Relaxed structures from a DFT study of Cl on N's site in GaAl7N8 (Cm)

They can include metastable forms and reference structures, such as a clean host or a free molecule. Learned potentials proposed many of the starting structures, and made any amorphous part.

A periodic cell (Al28ClGa4N31), relaxed in DD-RSH-CAM:
64
Lattice="-5.0094 -6.2314 -5.3961 5.0094 -6.2314 5.3961 -5.0098 -6.2314 5.3975" pbc="T T T"
Al -4.964 -7.787 -2.725
N -4.361 -9.347 -1.853
Al -2.489 -9.354 -1.833
Al -7.494 -9.336 -1.827
N -4.415 -6.235 -1.76
Al -2.496 -6.23 -1.782
Al -2.471 -3.111 -1.794
Ga -4.981 -9.214 -0.066
N -2.723 -12.341 0.023
N -6.925 -9.323 -0.038
N -1.961 -9.32 0.009
Al -5.006 -6.23 0.046
N -1.941 -6.225 0.016
Ga 0.005 -6.197 0.014
N -1.915 -3.137 0.012
Al 0.011 -3.091 0.045
Cl 0.689 -10.97 0.87
Al -6.735 -10.925 0.901
Al -2.673 -10.82 0.945
N 0.606 -7.828 0.882
N -4.385 -7.729 0.935
Al -2.514 -7.748 0.937
Al -2.504 -4.667 0.918
N 0.638 -4.637 0.901
N -4.658 -10.804 1
N 0.812 -1.674 1
Al -4.988 -14.005 2.689
N -1.862 -14.005 2.678
N -1.949 -10.88 2.714
Al -5.01 -7.767 2.708
N -1.869 -7.817 2.691
Al 0.005 -7.806 2.668
Al 0.015 -4.663 2.666
N -1.862 -4.634 2.688
N -6.863 -14.006 2.751
N -6.866 -10.915 2.765
Al -4.979 -10.872 2.841
Al -0.112 -10.906 2.971
N -4.209 -6.219 3.45
N 0.56 -6.242 3.452
N -4.401 -15.566 3.582
N -4.362 -12.467 3.576
Al -2.485 -12.482 3.595
N -4.394 -9.311 3.641
Al -2.515 -9.305 3.631
N 0.634 -9.348 3.564
Al -2.362 -6.219 3.601
Al 2.471 -6.231 3.588
Ga -5.159 -6.747 5.106
Al -5.133 -15.365 5.246
N -1.898 -12.468 5.394
N -1.908 -9.371 5.392
Ga 0.019 -9.356 5.429
N -1.711 -6.274 5.375
Al 0.325 -6.263 5.357
Al -2.508 -14.033 6.282
Al -2.483 -10.904 6.303
N 0.62 -10.946 6.315
Al -2.365 -7.78 6.311
Al 2.515 -7.752 6.264
N 0.607 -7.842 6.364
N -1.92 -14.029 8.058
N -1.863 -10.914 8.101
Al 0.047 -10.929 8.101

A periodic cell (Al28ClGa4N31, charge -1, net moment 1 μB), relaxed in DD-RSH-CAM:
64
Lattice="-5.0094 -6.2314 -5.3961 5.0094 -6.2314 5.3961 -5.0098 -6.2314 5.3975" pbc="T T T"
Al -5.028 -7.745 -2.745
N -4.393 -9.337 -1.945
Al -2.529 -9.345 -1.875
Al -7.528 -9.369 -1.761
N -4.461 -6.183 -1.811
Al -2.513 -6.207 -1.802
Al -2.47 -3.164 -1.794
N -6.762 -9.3 -0.06
N -2.107 -9.29 -0.058
Ga -4.84 -9.242 -0.089
Ga -0.267 -12.37 -0.012
Ga -0.023 -6.256 0.021
N -1.976 -6.234 0.014
N -1.913 -3.143 0.025
Al -0.012 -3.082 0.019
Al -0.207 -9.397 0.067
Al -6.553 -10.938 0.909
N -4.539 -10.922 0.932
Al -2.362 -10.941 0.88
N 0.607 -7.858 0.881
Al -2.542 -7.761 0.926
N -4.401 -7.707 0.943
Al -2.531 -4.687 0.921
N 0.587 -4.637 0.895
N 0.579 -1.516 0.878
Al -0.035 -7.877 2.648
N -6.944 -14.001 2.695
N -1.916 -14.046 2.704
Al -0.196 -10.833 2.729
Al -5.016 -7.784 2.715
N -1.93 -7.81 2.701
N -1.936 -4.679 2.71
Al -0.043 -4.682 2.662
Al -5.048 -14.066 2.756
N -6.696 -10.938 2.83
Al -4.835 -10.926 2.833
N -2.093 -10.933 2.79
N 0.543 -6.266 3.45
Al 2.409 -6.28 3.491
N -4.378 -12.545 3.608
Al -2.518 -12.532 3.643
N 0.619 -9.365 3.623
N -4.413 -9.304 3.637
Al -2.55 -9.319 3.63
N -4.392 -6.259 3.592
Al -2.467 -6.244 3.643
N -4.455 -15.615 3.682
Al 0.302 -6.356 5.333
N 2.562 -6.355 5.327
N -1.919 -12.48 5.425
Al -0.019 -12.446 5.409
N -1.991 -9.35 5.419
Ga -0.045 -9.382 5.438
N -1.678 -6.315 5.353
Al -2.492 -14.085 6.28
Al -2.533 -10.918 6.296
Al 2.426 -7.886 6.338
Al -2.496 -7.732 6.277
N 0.588 -10.955 6.357
N 0.571 -7.874 6.412
Cl -3.667 -16.98 6.463
N -1.907 -14.064 8.079
N -1.919 -10.932 8.089
Al -0.01 -10.937 8.155

A periodic cell (Al28ClGa4N31, charge -2), relaxed in DD-RSH-CAM:
64
Lattice="-5.0094 -6.2314 -5.3961 5.0094 -6.2314 5.3961 -5.0098 -6.2314 5.3975" pbc="T T T"
Al -5.025 -7.736 -2.747
N -4.408 -9.337 -1.947
Al -2.543 -9.343 -1.88
N -4.472 -6.16 -1.835
Al -2.534 -6.196 -1.806
Al -2.46 -3.148 -1.779
N -6.784 -9.287 -0.055
Ga -4.849 -9.261 -0.082
N -2.122 -9.282 -0.089
N -1.982 -6.227 0.018
Ga -0.026 -6.248 0.019
N -1.905 -3.118 0.043
Al -0.003 -3.09 0.021
Al -0.215 -9.359 0.191
Al -6.553 -10.957 0.901
Al -2.132 -10.961 0.872
N -4.658 -10.9 0.944
Al -2.559 -7.771 0.912
N 0.647 -7.814 0.882
N -4.413 -7.703 0.927
Al -2.533 -4.676 0.927
N 0.587 -4.636 0.889
N 0.643 -1.569 0.891
Cl -8.661 -10.886 0.987
Al -0.225 -10.726 2.643
Al -0.04 -7.902 2.627
N -6.95 -13.997 2.699
N -1.92 -14.043 2.705
Al -5.006 -7.78 2.704
N -1.94 -7.823 2.683
N -1.937 -4.666 2.711
Al -0.047 -4.679 2.655
Al -5.059 -14.083 2.787
N -2.126 -10.953 2.812
N -6.722 -10.925 2.845
Al -4.849 -10.925 2.812
N 0.51 -6.268 3.415
Al 2.38 -6.264 3.52
Al -2.536 -15.594 3.648
N -4.394 -12.546 3.612
Al -2.53 -12.535 3.649
N -4.423 -9.304 3.636
Al -2.561 -9.332 3.618
N 0.651 -9.349 3.639
N -4.34 -6.266 3.564
Al -2.421 -6.258 3.628
N -4.473 -15.628 3.727
N -1.654 -6.349 5.333
N -1.909 -12.475 5.426
Al -0.015 -12.435 5.383
N -1.977 -9.373 5.405
Ga -0.034 -9.388 5.437
Al 0.349 -6.335 5.35
N 2.333 -6.301 5.358
Ga 4.884 -6.215 5.373
Al -2.476 -14.067 6.288
Al -2.53 -10.924 6.296
Al 2.396 -7.85 6.347
Al -2.447 -7.757 6.271
N 0.59 -10.96 6.363
N 0.541 -7.904 6.448
N -1.895 -14.041 8.097
N -1.919 -10.931 8.089
Al -0.007 -10.936 8.17

A periodic cell (Al28ClGa4N31, charge -3, net moment 1 μB), relaxed in DD-RSH-CAM:
64
Lattice="-5.0094 -6.2314 -5.3961 5.0094 -6.2314 5.3961 -5.0098 -6.2314 5.3975" pbc="T T T"
Al -5.037 -7.688 -2.788
N -4.423 -9.321 -1.961
Al -2.56 -9.327 -1.883
N -4.443 -6.181 -1.782
Al -2.52 -6.198 -1.79
Al -2.469 -3.15 -1.778
N -6.781 -9.278 -0.055
Ga -4.841 -9.256 -0.087
N -2.159 -9.25 -0.093
Ga -0.149 -12.403 0.019
Ga -0.028 -6.27 0.022
N -1.979 -6.216 0.036
N -1.911 -3.101 0.049
Al 0.002 -3.089 0.022
Al -0.227 -9.418 0.106
Al -6.564 -10.953 0.905
Al -2.041 -10.964 0.869
N -4.696 -10.892 0.946
N 0.629 -7.858 0.87
Al -2.566 -7.763 0.918
N -4.422 -7.705 0.945
Al -2.54 -4.664 0.939
N 0.585 -4.651 0.878
N 0.695 -1.61 0.885
Cl -8.655 -10.89 0.999
Al -0.239 -10.837 2.638
Al -0.032 -7.915 2.622
Al -0.04 -4.673 2.649
N -6.934 -13.991 2.698
N -1.932 -14.04 2.711
Al -5.009 -7.774 2.719
N -1.922 -7.835 2.68
N -1.925 -4.665 2.713
Al -5.046 -14.079 2.765
Al -4.834 -10.92 2.81
N -2.17 -10.937 2.833
N -6.715 -10.92 2.863
N 0.509 -6.274 3.4
Al 2.384 -6.242 3.532
Al -2.525 -15.588 3.644
N -4.401 -12.55 3.613
Al -2.538 -12.532 3.648
N 0.635 -9.384 3.611
N -4.429 -9.297 3.64
Al -2.564 -9.327 3.626
N -4.305 -6.283 3.553
Al -2.416 -6.264 3.621
N -4.444 -15.606 3.688
N -1.652 -6.35 5.328
Al 0.342 -6.319 5.347
N -1.916 -12.48 5.431
Al -0.014 -12.441 5.411
N -1.959 -9.377 5.401
Ga -0.024 -9.399 5.426
N 2.294 -6.263 5.36
Al -2.488 -14.076 6.291
Al -2.531 -10.919 6.289
Al -2.435 -7.764 6.268
Al 2.408 -7.809 6.346
N 0.585 -10.958 6.383
N 0.543 -7.901 6.424
N -1.905 -14.033 8.106
N -1.935 -10.916 8.077
Al -0.018 -10.946 8.223

A periodic cell (Al28ClGa4N31, charge -4), relaxed in DD-RSH-CAM:
64
Lattice="-5.0094 -6.2314 -5.3961 5.0094 -6.2314 5.3961 -5.0098 -6.2314 5.3975" pbc="T T T"
Al -4.994 -7.784 -2.77
N -4.369 -9.354 -1.93
Al -2.503 -9.348 -1.856
Al -7.489 -9.356 -1.786
N -4.362 -6.324 -1.836
Al -2.497 -6.248 -1.79
Al -2.417 -3.088 -1.782
Ga -4.913 -9.251 -0.087
N -1.982 -9.372 -0.02
N -6.853 -9.272 -0.05
N -2.055 -6.163 0.031
N -1.877 -3.106 0.036
Al -2.016 -11.092 0.763
N 0.562 -4.696 0.838
Al -6.736 -10.908 0.898
N -4.8 -10.878 0.885
Al -2.526 -7.759 0.884
N -4.39 -7.703 0.891
N 0.598 -1.575 0.867
N 0.732 -7.792 1.008
Al -2.496 -4.653 0.97
Cl 0.997 -10.634 1.116
N -1.844 -10.879 2.631
Al -0.001 -4.68 2.616
N -6.988 -14.018 2.652
N -1.884 -14.038 2.675
Al -4.904 -10.861 2.71
Al -4.942 -7.759 2.674
N -1.879 -7.817 2.666
Al 0.027 -7.781 2.674
N -1.851 -4.657 2.731
Al -5.07 -14.006 2.847
N -6.789 -10.918 2.82
Al -0.075 -10.829 3.309
N -4.213 -12.361 3.402
N 0.505 -6.206 3.472
N -4.33 -15.674 3.617
Al -2.406 -12.447 3.562
Al -2.498 -9.356 3.578
N -4.386 -9.306 3.57
N 0.772 -9.171 3.578
N -4.294 -6.292 3.597
Al 2.378 -6.26 3.554
Al -2.406 -6.241 3.607
Al -5.162 -15.062 5.14
Ga -5.09 -12.643 5.182
N -1.922 -12.493 5.408
Al -0.002 -12.277 5.382
Ga -0.124 -9.601 5.409
Al -4.972 -9.355 5.384
N -2.134 -9.339 5.412
N -1.807 -6.291 5.363
Al 0.265 -6.336 5.398
N 2.216 -6.332 5.388
Ga 4.918 -6.239 5.359
Al -2.447 -14.034 6.323
Al -2.568 -10.942 6.261
Al 2.307 -7.891 6.345
Al -2.508 -7.76 6.265
N 0.441 -7.97 6.424
N 0.703 -11.007 6.563
N -1.804 -13.988 8.118
N -1.915 -10.941 8.099
Al 0.023 -10.965 8.222

A periodic cell (Al28ClGa4N31, charge -2, net moment 2 μB), relaxed in DD-RSH-CAM:
64
Lattice="-5.0094 -6.2314 -5.3961 5.0094 -6.2314 5.3961 -5.0098 -6.2314 5.3975" pbc="T T T"
Al -5.031 -7.701 -2.781
N -4.408 -9.327 -1.96
Al -2.547 -9.334 -1.883
Al -7.519 -9.364 -1.761
N -4.431 -6.206 -1.763
Al -2.504 -6.207 -1.792
Al -2.482 -3.174 -1.799
N -6.746 -9.292 -0.062
N -2.155 -9.254 -0.066
Ga -4.822 -9.228 -0.094
Al -0.236 -9.445 0.017
Ga -0.022 -6.275 0.022
N -1.971 -6.222 0.027
N -1.918 -3.134 0.026
Al -0.007 -3.083 0.02
Ga -0.292 -12.294 0.099
Al -6.536 -10.938 0.908
N -4.55 -10.912 0.932
Al -2.335 -10.92 0.892
N 0.598 -7.889 0.867
Al -2.554 -7.745 0.935
Al -2.537 -4.678 0.932
N 0.586 -4.652 0.885
N 0.635 -1.568 0.874
N -4.411 -7.701 0.968
Al -0.032 -7.899 2.638
Al -5.037 -14.066 2.738
N -6.929 -13.998 2.695
N -1.924 -14.045 2.705
Al -0.232 -10.941 2.658
Al -5.021 -7.771 2.741
N -1.923 -7.813 2.702
N -1.928 -4.678 2.713
Al -0.038 -4.681 2.655
N -6.683 -10.935 2.836
Al -4.816 -10.918 2.831
N -2.151 -10.915 2.816
N 0.544 -6.276 3.43
Al 2.413 -6.267 3.494
N -4.385 -12.548 3.606
Al -2.526 -12.532 3.642
N 0.602 -9.412 3.587
N -4.419 -9.297 3.643
Al -2.555 -9.309 3.642
N -4.374 -6.265 3.609
Al -2.468 -6.246 3.649
N -4.432 -15.594 3.654
N -1.658 -6.318 5.349
Al 0.327 -6.347 5.325
N 2.511 -6.326 5.329
N -1.922 -12.485 5.427
Al -0.017 -12.446 5.428
N -1.973 -9.357 5.417
Ga -0.032 -9.4 5.416
Al -2.498 -14.093 6.278
Al -2.533 -10.917 6.289
Al 2.432 -7.863 6.338
Al -2.478 -7.741 6.274
Cl -3.64 -16.985 6.444
N 0.585 -10.955 6.379
N 0.573 -7.88 6.392
N -1.917 -14.062 8.085
N -1.93 -10.922 8.079
Al -0.016 -10.942 8.204

A periodic cell (Al28ClGa4N31, charge -2), relaxed in HSE06:
64
Lattice="-5.0094 -6.2314 -5.3961 5.0094 -6.2314 5.3961 -5.0098 -6.2314 5.3975" pbc="T T T"
Al -5.027 -7.733 -2.75
N -4.408 -9.333 -1.948
Al -2.54 -9.344 -1.881
N -4.472 -6.156 -1.839
Al -2.535 -6.191 -1.807
Al -2.459 -3.15 -1.78
N -6.787 -9.287 -0.053
Ga -4.85 -9.26 -0.084
N -2.122 -9.283 -0.088
Ga -0.03 -6.253 0.02
N -1.983 -6.227 0.017
N -1.907 -3.116 0.042
Al -0.005 -3.086 0.02
Al -0.215 -9.372 0.188
Al -6.548 -10.955 0.9
Al -2.129 -10.959 0.87
N -4.647 -10.896 0.946
Al -2.555 -7.771 0.912
N 0.645 -7.821 0.881
N -4.413 -7.701 0.922
Al -2.533 -4.674 0.926
N 0.586 -4.638 0.886
N 0.642 -1.563 0.887
Cl -8.655 -10.894 0.985
Al -0.225 -10.733 2.647
Al -0.038 -7.898 2.631
N -6.952 -13.994 2.703
N -1.92 -14.044 2.706
Al -5.006 -7.777 2.701
N -1.936 -7.827 2.683
N -1.936 -4.665 2.709
Al -0.047 -4.678 2.656
Al -5.062 -14.091 2.791
N -2.131 -10.954 2.807
N -6.719 -10.923 2.843
Al -4.84 -10.924 2.816
N 0.512 -6.267 3.417
Al 2.385 -6.261 3.521
Al -2.536 -15.595 3.648
N -4.396 -12.551 3.613
Al -2.529 -12.536 3.649
N -4.422 -9.299 3.637
Al -2.558 -9.334 3.619
N 0.65 -9.349 3.638
N -4.334 -6.269 3.565
Al -2.42 -6.257 3.626
N -4.47 -15.633 3.734
N -1.654 -6.351 5.332
N -1.913 -12.478 5.428
Al -0.019 -12.431 5.38
N -1.981 -9.369 5.407
Ga -0.041 -9.39 5.435
Al 0.345 -6.335 5.351
N 2.331 -6.296 5.361
Ga 4.86 -6.208 5.368
Al -2.476 -14.068 6.293
Al -2.528 -10.924 6.296
Al -2.45 -7.753 6.274
Al 2.4 -7.848 6.347
N 0.59 -10.957 6.362
N 0.54 -7.908 6.448
N -1.895 -14.041 8.102
N -1.918 -10.931 8.088
Al -0.006 -10.94 8.171
